Relaxed structures from a DFT study of In on Ga's site at the threading screw (c-type) dislocation in GaN (P63mc)

They can include metastable forms and reference structures, such as a clean host or a free molecule. Learned potentials proposed many of the starting structures, and made any amorphous part.

The defect in the dipole's cell (Ga335InN336, charge -1), relaxed in r2SCAN:
672
Lattice="17.5781 -19.2567 2.5678 20.6375 19.2567 -2.5087 0 0 10.3674" pbc="T T T"
N 15.379 13.302 -1.4
N 16.966 10.535 -1.342
N 23.313 10.564 -1.301
N 24.896 13.331 -1.291
N 20.139 10.552 -1.244
N 18.547 13.313 -1.194
N 21.723 13.324 -1.163
N 20.118 16.084 -0.953
N 23.294 16.094 -0.993
Ga 13.749 8.699 -0.92
Ga 26.517 8.735 -0.88
Ga 15.345 11.454 -0.806
Ga 15.342 5.95 -0.659
Ga 24.916 5.989 -0.666
Ga 16.94 8.703 -0.685
Ga 23.327 8.729 -0.662
Ga 24.924 11.479 -0.729
Ga 20.134 8.718 -0.596
Ga 18.536 11.459 -0.622
Ga 21.731 11.471 -0.597
Ga 16.934 14.209 -0.581
Ga 18.538 5.964 -0.507
Ga 21.729 5.979 -0.506
Ga 20.128 14.213 -0.464
Ga 23.322 14.223 -0.51
N 4.254 3.242 -0.254
Ga 16.95 3.213 -0.325
Ga 20.137 3.226 -0.272
Ga 23.314 3.244 -0.334
Ga 18.518 16.958 -0.249
Ga 21.705 16.965 -0.229
Ga 12.198 0.462 0.022
Ga 15.383 0.467 -0.006
Ga 18.565 0.471 0.008
Ga 21.734 0.484 0.02
Ga 24.874 0.516 0
N 32.908 3.256 -0.036
N 7.496 3.231 0.055
N 9.263 0.387 0.233
Ga 2.64 2.288 0.229
Ga 23.381 -2.263 0.385
Ga 5.831 2.286 0.35
Ga 34.493 2.265 0.376
N 28.248 -3.168 0.479
Ga 13.825 -2.283 0.483
N 9.052 5.952 0.498
N 31.226 5.959 0.487
Ga 26.56 -2.238 0.615
In 31.23 2.061 0.552
N 29.449 3.262 0.695
N 10.619 8.704 0.692
N 29.655 8.733 0.743
Ga 24.979 -5.017 0.782
N 8.948 -3.145 0.776
N 10.738 3.216 0.803
Ga 32.882 5.019 0.848
N 7.43 -5.924 0.921
Ga 12.244 -5.022 0.909
Ga 10.634 -2.243 0.938
Ga 9.051 2.385 0.867
Ga 7.395 5.032 0.869
N 28.048 5.988 0.949
N 12.221 5.945 0.969
N 13.792 8.697 1.035
Ga 10.651 -7.769 1.144
Ga 26.568 -7.783 1.077
N 31.376 -3.158 1.131
Ga 8.986 7.779 1.146
N 26.478 8.741 1.075
N 15.391 11.44 1.147
Ga 28.151 -4.998 1.18
N 24.897 11.501 1.225
N 5.814 -3.163 1.315
Ga 29.695 5.042 1.349
N 15.37 5.921 1.298
N 24.892 5.962 1.288
N 16.963 8.687 1.269
N 23.309 8.724 1.291
N 18.554 11.462 1.331
Ga 29.739 -7.788 1.44
Ga 9.064 -4.984 1.364
N 13.8 3.137 1.438
N 26.453 3.182 1.36
Ga 10.582 5.024 1.387
N 18.548 5.934 1.448
N 21.724 5.95 1.448
N 20.136 8.707 1.357
N 21.725 11.481 1.356
N 16.98 14.219 1.371
N 23.309 14.254 1.444
Ga 7.478 -7.769 1.502
N 34.52 -3.168 1.508
Ga 29.738 -2.185 1.525
Ga 12.163 7.786 1.533
N 20.14 14.236 1.489
N 16.969 3.166 1.632
N 23.314 3.186 1.622
Ga 28.107 7.817 1.559
Ga 13.756 10.536 1.641
Ga 31.326 -5.03 1.671
N 7.164 -0.371 1.662
N 28.238 0.37 1.724
N 20.145 3.18 1.683
Ga 26.52 10.572 1.721
N 18.553 16.993 1.703
N 21.716 17.002 1.725
Ga 5.877 -5.03 1.785
N 1.025 -0.409 1.849
N 4.166 -0.39 1.803
Ga 26.518 5.063 1.829
Ga 15.345 7.782 1.837
Ga 15.369 13.255 1.831
Ga 7.398 -2.253 1.889
N 36.068 -0.409 1.913
N 32.861 -0.349 1.854
N 15.412 0.394 1.95
Ga 28.086 2.311 1.871
Ga 13.749 5.027 1.867
Ga 24.926 7.815 1.856
Ga 16.95 10.526 1.888
Ga 23.333 10.562 1.929
Ga 24.929 13.321 1.937
N 29.548 -0.255 2.037
N 12.25 0.287 1.977
N 18.586 0.418 1.964
N 21.769 0.426 1.977
N 24.969 0.416 1.963
Ga 18.542 7.791 1.997
Ga 21.735 7.806 2.004
Ga 20.14 10.546 1.986
Ga 18.545 13.284 2.034
Ga 32.9 -2.283 2.137
Ga 12.229 2.218 2.053
Ga 16.946 5.042 2.098
Ga 23.331 5.062 2.092
Ga 21.735 13.302 2.066
N 18.623 -16.021 2.246
Ga 4.25 -2.279 2.186
N 2.623 2.352 2.184
Ga 20.14 5.052 2.166
Ga 23.324 16.058 2.234
N 15.429 -16.029 2.3
N 17.016 -2.337 2.28
N 20.207 -2.326 2.264
N 23.41 -2.323 2.344
Ga 8.806 0.344 2.308
Ga 15.378 2.288 2.318
Ga 24.919 2.317 2.295
N 5.806 2.38 2.299
N 34.439 2.35 2.342
Ga 20.131 16.041 2.275
N 13.837 -2.362 2.434
Ga 18.558 2.3 2.4
Ga 21.741 2.31 2.402
N 17.007 -13.286 2.5
N 20.216 -13.282 2.507
N 18.614 -5.07 2.486
N 21.812 -5.063 2.534
N 18.611 -10.547 2.605
N 17.013 -7.811 2.63
N 20.214 -7.806 2.616
N 15.419 -5.08 2.585
N 26.643 -2.341 2.594
Ga 2.603 0.462 2.586
Ga 5.719 0.475 2.582
N 13.8 -13.279 2.654
N 23.427 -13.288 2.688
N 15.407 -10.547 2.684
N 21.817 -10.545 2.682
N 25.009 -5.051 2.738
Ga 17.003 -0.453 2.702
Ga 20.179 -0.445 2.706
Ga 23.367 -0.432 2.735
Ga 34.482 0.449 2.676
Ga 37.657 0.453 2.662
Ga 17.033 -16.976 2.798
N 13.813 -7.815 2.797
N 23.414 -7.8 2.754
Ga 13.845 -0.46 2.754
Ga 26.572 -0.428 2.756
Ga 31.38 0.567 2.777
N 8.963 2.271 2.823
N 31.192 2.45 2.755
N 7.423 5.061 2.822
N 32.849 5.092 2.807
N 25.016 -10.55 2.913
N 12.2 -10.537 2.913
N 12.233 -5.09 2.861
N 10.68 -2.422 2.898
N 26.601 -7.8 3.033
Ga 18.615 -3.201 2.98
Ga 21.802 -3.189 3.016
Ga 4.204 3.213 2.973
Ga 15.422 -14.226 3.121
Ga 18.611 -14.221 3.056
Ga 21.796 -14.22 3.144
N 10.61 -7.77 3.101
N 28.2 -5.067 3.138
Ga 15.444 -3.211 3.068
Ga 10.718 -0.535 3.107
N 9.031 7.768 3.104
Ga 17.018 -11.47 3.236
Ga 20.203 -11.465 3.238
Ga 17.028 -5.96 3.205
Ga 20.209 -5.951 3.182
Ga 24.999 -3.167 3.189
Ga 32.866 3.218 3.239
Ga 15.432 -8.718 3.342
Ga 18.615 -8.712 3.256
Ga 21.798 -8.706 3.321
Ga 23.391 -5.942 3.31
N 9.011 -4.991 3.325
Ga 7.378 3.18 3.267
N 10.627 4.973 3.349
N 29.623 5.051 3.305
Ga 13.831 -11.466 3.388
Ga 23.385 -11.467 3.4
N 29.786 -7.8 3.396
Ga 13.853 -5.974 3.385
Ga 12.303 -3.24 3.365
Ga 24.975 -8.711 3.535
N 7.433 -7.752 3.459
N 29.925 -2.484 3.466
N 12.204 7.753 3.491
N 28.063 7.807 3.514
Ga 12.239 -8.705 3.573
Ga 26.556 -5.953 3.601
N 31.417 -5.088 3.62
N 13.791 10.527 3.597
Ga 10.65 -11.47 3.686
Ga 10.656 -5.933 3.728
N 5.845 -4.979 3.743
Ga 28.188 -3.238 3.697
Ga 8.98 5.926 3.723
Ga 31.286 5.952 3.71
N 26.486 10.57 3.676
N 7.43 -2.171 3.847
N 27.949 2.264 3.821
N 13.796 4.986 3.824
N 26.456 5.049 3.784
N 15.377 7.763 3.793
N 24.893 7.806 3.81
N 16.967 10.532 3.841
N 15.382 13.295 3.783
Ga 9.064 -8.693 3.906
Ga 28.15 -8.714 3.864
Ga 29.636 3.214 3.901
N 18.553 7.779 3.95
Ga 10.572 8.699 3.919
N 20.141 10.55 3.939
N 23.313 10.564 3.883
N 24.897 13.331 3.893
Ga 29.749 -5.969 4.025
Ga 9.081 -3.165 3.981
N 12.243 2.176 3.998
Ga 10.566 3.139 3.997
N 23.302 5.041 4.045
N 21.724 7.795 3.957
Ga 29.702 8.723 3.971
N 18.553 13.306 3.987
N 21.725 13.323 4.021
Ga 7.479 -5.929 4.148
N 32.996 -2.273 4.08
N 4.256 -2.232 4.141
Ga 29.716 -0.709 4.122
N 16.965 5.012 4.052
N 20.137 5.028 4.119
N 24.864 2.285 4.245
Ga 12.153 5.932 4.196
Ga 28.101 5.981 4.173
N 20.122 16.08 4.23
N 23.295 16.093 4.19
N 15.382 2.247 4.272
Ga 13.749 8.698 4.263
Ga 26.518 8.734 4.304
Ga 31.394 -3.304 4.379
N 18.555 2.265 4.354
N 21.721 2.276 4.355
Ga 15.346 11.449 4.378
Ga 5.898 -3.175 4.54
N 2.648 0.502 4.538
N 5.851 0.536 4.515
Ga 15.342 5.949 4.525
Ga 24.918 5.99 4.518
Ga 16.94 8.701 4.499
Ga 23.327 8.729 4.522
Ga 24.925 11.479 4.454
N 34.503 0.483 4.629
N 37.679 0.492 4.615
Ga 26.495 3.26 4.583
Ga 20.134 8.716 4.587
Ga 18.538 11.455 4.562
Ga 21.732 11.47 4.587
Ga 16.94 14.198 4.601
Ga 34.531 -3.237 4.73
N 13.777 -0.509 4.71
N 16.976 -0.491 4.657
N 20.155 -0.482 4.66
N 23.309 -0.479 4.687
N 26.392 -0.481 4.714
N 31.309 0.367 4.693
Ga 13.742 3.199 4.66
Ga 18.538 5.963 4.677
Ga 21.729 5.979 4.678
Ga 20.13 14.21 4.719
Ga 23.323 14.222 4.673
N 17.01 -16.916 4.756
N 18.6 -3.226 4.935
Ga 7.507 -0.404 4.901
Ga 28 0.517 4.917
N 4.252 3.242 4.929
Ga 16.95 3.213 4.859
Ga 20.138 3.226 4.912
Ga 23.317 3.245 4.85
Ga 18.522 16.951 4.933
N 18.607 -14.174 5.011
N 15.394 -3.232 5.024
N 21.804 -3.222 4.973
Ga 4.26 -0.449 5.037
Ga 21.707 16.964 4.954
N 15.408 -14.177 5.077
N 21.803 -14.166 5.097
N 20.213 -5.963 5.137
N 25.015 -3.218 5.15
Ga 1.06 -0.461 5.078
Ga 32.918 -0.524 5.076
Ga 36.091 -0.475 5.138
N 10.465 -0.406 5.088
N 17.008 -11.441 5.189
N 20.21 -11.437 5.191
N 18.611 -8.702 5.209
N 17.007 -5.966 5.159
Ga 12.198 0.462 5.205
Ga 15.383 0.467 5.178
Ga 18.565 0.471 5.192
Ga 21.734 0.484 5.203
Ga 24.874 0.516 5.182
N 7.495 3.231 5.238
N 32.829 3.225 5.203
N 13.807 -11.436 5.343
N 15.407 -8.702 5.296
N 21.816 -8.703 5.276
N 13.797 -5.962 5.341
N 23.419 -5.963 5.266
N 12.168 -3.206 5.328
N 23.411 -11.448 5.354
N 9.263 0.388 5.417
Ga 2.636 2.288 5.412
Ga 15.417 -16.057 5.527
Ga 18.604 -16.049 5.475
N 12.2 -8.699 5.529
N 25.015 -8.718 5.492
Ga 17.007 -2.284 5.509
Ga 20.194 -2.278 5.492
Ga 5.83 2.287 5.534
N 10.607 -11.457 5.644
N 26.617 -5.961 5.56
Ga 23.381 -2.263 5.569
Ga 34.471 2.261 5.562
Ga 17.014 -13.302 5.729
Ga 20.196 -13.295 5.737
N 10.592 -5.933 5.688
Ga 18.611 -5.034 5.716
N 28.242 -3.181 5.657
Ga 13.826 -2.283 5.667
N 9.052 5.951 5.682
N 31.228 5.97 5.668
Ga 18.609 -10.544 5.835
N 28.198 -8.728 5.822
Ga 20.205 -7.787 5.846
Ga 15.427 -5.038 5.815
Ga 21.798 -5.028 5.763
Ga 26.561 -2.238 5.798
Ga 13.835 -13.296 5.878
Ga 23.378 -13.302 5.914
Ga 15.426 -10.544 5.914
Ga 21.794 -10.542 5.911
N 9.02 -8.696 5.862
Ga 17.02 -7.79 5.861
Ga 31.271 2.264 5.857
N 29.586 3.208 5.856
N 10.619 8.703 5.875
N 29.656 8.733 5.927
Ga 13.834 -7.79 6.027
Ga 23.39 -7.785 5.982
N 29.792 -5.957 5.982
Ga 24.979 -5.018 5.966
N 8.948 -3.145 5.96
N 10.738 3.215 5.987
Ga 32.876 5.031 6.034
Ga 24.979 -10.554 6.141
Ga 12.238 -10.543 6.14
N 7.431 -5.923 6.105
Ga 12.244 -5.022 6.093
Ga 10.634 -2.243 6.122
Ga 9.051 2.385 6.051
Ga 7.394 5.032 6.053
N 28.06 5.968 6.128
N 12.221 5.944 6.152
N 13.792 8.695 6.219
Ga 10.651 -7.769 6.328
Ga 26.566 -7.785 6.26
N 31.385 -3.176 6.311
Ga 8.985 7.778 6.33
N 26.483 8.734 6.259
N 15.392 11.435 6.331
Ga 28.147 -5.008 6.363
N 24.899 11.498 6.409
Ga 9.064 -4.983 6.548
N 5.815 -3.163 6.499
N 26.495 3.174 6.539
Ga 29.709 5.024 6.507
N 15.37 5.92 6.482
N 24.901 5.956 6.473
N 16.964 8.685 6.453
N 20.138 8.704 6.541
N 23.313 8.721 6.475
N 18.556 11.457 6.515
N 21.726 11.479 6.54
Ga 29.739 -7.792 6.623
N 13.8 3.137 6.621
Ga 10.582 5.024 6.571
N 18.55 5.933 6.632
N 21.727 5.948 6.632
N 16.985 14.205 6.554
N 23.311 14.252 6.627
Ga 7.478 -7.768 6.685
N 34.533 -3.186 6.685
Ga 29.726 -2.23 6.695
Ga 12.162 7.785 6.717
Ga 28.113 7.806 6.738
N 20.142 14.233 6.672
N 7.164 -0.372 6.846
N 16.97 3.165 6.816
N 23.328 3.184 6.806
Ga 13.756 10.534 6.825
Ga 31.328 -5.041 6.856
N 28.237 0.354 6.894
N 20.15 3.18 6.867
Ga 26.522 10.568 6.904
N 18.554 16.987 6.887
N 21.718 17 6.909
Ga 5.877 -5.03 6.969
N 1.029 -0.411 7.033
N 4.167 -0.391 6.987
N 32.911 -0.407 7.032
Ga 28.137 2.291 7.033
Ga 26.529 5.055 7.014
Ga 15.345 7.781 7.021
Ga 24.93 7.811 7.039
Ga 15.371 13.25 7.014
Ga 7.399 -2.253 7.072
N 36.078 -0.417 7.096
N 15.413 0.394 7.134
N 18.587 0.418 7.148
N 24.972 0.414 7.145
Ga 13.75 5.026 7.051
Ga 16.951 10.524 7.072
Ga 23.334 10.56 7.112
Ga 24.93 13.319 7.121
N 29.518 -0.31 7.22
N 12.251 0.287 7.161
N 21.771 0.426 7.16
Ga 12.229 2.218 7.237
Ga 18.543 7.789 7.181
Ga 21.738 7.804 7.188
Ga 20.142 10.543 7.171
Ga 18.549 13.277 7.219
Ga 32.915 -2.318 7.318
Ga 16.947 5.041 7.282
Ga 23.335 5.06 7.276
Ga 21.736 13.301 7.25
N 18.617 -16.021 7.43
Ga 4.251 -2.279 7.37
N 20.207 -2.326 7.448
N 2.625 2.351 7.367
Ga 20.143 5.051 7.35
Ga 23.325 16.057 7.418
N 15.407 -16.026 7.483
N 17.016 -2.337 7.464
N 23.41 -2.322 7.528
Ga 8.807 0.345 7.492
Ga 15.379 2.288 7.502
Ga 24.938 2.315 7.475
N 34.468 2.334 7.517
N 5.807 2.38 7.483
Ga 20.133 16.038 7.458
N 13.838 -2.362 7.618
Ga 18.561 2.3 7.584
Ga 21.748 2.309 7.585
N 17.005 -13.287 7.684
N 20.214 -13.283 7.691
N 18.614 -5.07 7.669
N 21.811 -5.062 7.718
N 13.797 -13.284 7.835
N 18.61 -10.547 7.788
N 17.012 -7.811 7.814
N 20.213 -7.806 7.8
N 15.419 -5.08 7.769
N 26.643 -2.343 7.777
Ga 2.605 0.462 7.769
Ga 5.72 0.475 7.766
Ga 31.367 0.492 7.799
Ga 37.662 0.451 7.844
N 31.26 2.385 7.849
N 23.426 -13.289 7.871
N 15.406 -10.549 7.868
N 21.816 -10.545 7.865
N 23.413 -7.801 7.937
N 25.008 -5.052 7.921
Ga 13.845 -0.46 7.938
Ga 17.004 -0.453 7.886
Ga 20.181 -0.445 7.89
Ga 23.369 -0.431 7.919
Ga 26.573 -0.428 7.937
Ga 34.491 0.435 7.862
Ga 17.022 -16.974 7.98
N 13.813 -7.815 7.98
N 12.233 -5.091 8.045
N 8.964 2.271 8.007
N 7.423 5.061 8.006
N 32.848 5.09 7.983
N 25.015 -10.552 8.097
N 12.2 -10.536 8.097
N 10.68 -2.422 8.082
Ga 18.609 -14.221 8.24
N 26.599 -7.804 8.216
Ga 18.615 -3.201 8.163
Ga 21.801 -3.189 8.2
Ga 4.206 3.213 8.156
Ga 15.419 -14.227 8.306
Ga 21.795 -14.22 8.327
N 10.61 -7.77 8.285
N 28.194 -5.08 8.321
Ga 15.444 -3.211 8.252
Ga 10.718 -0.535 8.291
N 9.031 7.768 8.288
Ga 17.017 -11.471 8.419
Ga 20.203 -11.465 8.421
Ga 18.614 -8.712 8.44
Ga 17.028 -5.961 8.388
Ga 20.208 -5.951 8.366
Ga 24.998 -3.167 8.372
Ga 32.902 3.204 8.388
Ga 15.431 -8.719 8.526
Ga 21.797 -8.707 8.505
Ga 23.389 -5.942 8.494
N 9.011 -4.991 8.509
Ga 12.303 -3.24 8.549
Ga 7.379 3.18 8.451
N 10.627 4.973 8.532
N 29.62 5.053 8.47
Ga 13.83 -11.467 8.572
Ga 23.384 -11.468 8.583
N 7.433 -7.753 8.643
N 29.785 -7.804 8.58
Ga 13.854 -5.974 8.569
N 29.913 -2.529 8.63
Ga 24.973 -8.714 8.719
N 12.204 7.754 8.675
N 28.063 7.806 8.694
Ga 12.239 -8.705 8.757
Ga 26.551 -5.959 8.787
N 31.417 -5.1 8.805
N 13.791 10.529 8.781
Ga 10.65 -11.466 8.873
Ga 10.656 -5.934 8.912
N 5.846 -4.98 8.927
Ga 28.177 -3.253 8.885
Ga 8.98 5.926 8.907
Ga 31.29 5.944 8.895
N 26.486 10.57 8.859
Ga 28.149 -8.716 9.048
N 7.43 -2.171 9.031
N 27.927 2.237 8.989
N 13.796 4.986 9.008
N 26.459 5.042 8.971
N 15.376 7.764 8.976
N 24.894 7.805 8.993
Ga 9.064 -8.694 9.09
Ga 29.543 3.263 9.116
N 18.552 7.78 9.134
N 21.724 7.796 9.141
Ga 10.573 8.7 9.103
Ga 29.747 -5.974 9.208
Ga 9.081 -3.165 9.165
N 12.243 2.176 9.182
Ga 10.566 3.139 9.18
N 16.965 5.012 9.236
N 23.301 5.04 9.228
Ga 29.702 8.722 9.154
Ga 7.479 -5.93 9.332
N 33.006 -2.32 9.262
N 4.257 -2.233 9.325
Ga 29.687 -0.75 9.253
N 20.137 5.028 9.303
N 24.858 2.28 9.425
Ga 12.153 5.932 9.38
Ga 28.094 5.99 9.365
N 15.382 2.247 9.455
N 18.555 2.265 9.537
N 21.719 2.275 9.538
Ga 31.385 -3.314 9.564
Ga 5.898 -3.176 9.724
N 31.319 0.212 9.71
N 2.649 0.501 9.722
N 5.851 0.536 9.698
N 16.976 -0.491 9.84
N 20.155 -0.483 9.844
N 34.497 0.47 9.818
N 37.679 0.489 9.798
Ga 13.742 3.199 9.844
Ga 26.485 3.252 9.772
N 17.018 -16.919 9.936
Ga 34.54 -3.256 9.917
N 13.777 -0.509 9.894
N 23.309 -0.479 9.871
N 26.393 -0.482 9.899
N 18.6 -3.227 10.118
Ga 7.508 -0.404 10.085
Ga 28.007 0.499 10.114
N 18.607 -14.174 10.195
N 15.394 -3.233 10.208
N 21.804 -3.222 10.156
Ga 32.926 -0.574 10.232
Ga 4.261 -0.45 10.221
N 15.407 -14.18 10.262
N 21.803 -14.165 10.281
N 17.007 -5.966 10.342
N 20.213 -5.963 10.32
N 25.015 -3.218 10.333
Ga 1.061 -0.463 10.261
Ga 36.093 -0.48 10.322
N 10.465 -0.406 10.271
N 17.008 -11.441 10.373
N 20.21 -11.437 10.374
N 18.611 -8.702 10.393
N 13.807 -11.439 10.527
N 23.412 -11.448 10.538
N 15.406 -8.703 10.48
N 21.816 -8.703 10.459
N 13.797 -5.963 10.525
N 23.42 -5.963 10.45
N 12.168 -3.206 10.512
Ga 15.431 -16.061 10.711
Ga 18.609 -16.05 10.658
N 12.2 -8.701 10.713
N 25.016 -8.716 10.676
N 26.619 -5.957 10.746
Ga 17.007 -2.284 10.693
Ga 20.194 -2.278 10.675
N 10.606 -11.462 10.831
Ga 17.014 -13.302 10.913
Ga 20.196 -13.295 10.92
N 10.592 -5.934 10.871
Ga 18.611 -5.034 10.899
Ga 21.798 -5.028 10.947
Ga 18.609 -10.544 11.019
N 9.02 -8.696 11.046
N 28.198 -8.726 11.006
Ga 17.02 -7.79 11.045
Ga 20.205 -7.787 11.03
Ga 15.427 -5.038 10.999
Ga 13.833 -13.299 11.065
Ga 23.378 -13.301 11.098
Ga 15.425 -10.545 11.098
Ga 21.794 -10.542 11.095
Ga 13.833 -7.791 11.211
Ga 23.391 -7.785 11.166
N 29.792 -5.953 11.165
Ga 24.979 -10.553 11.325
Ga 12.238 -10.545 11.324
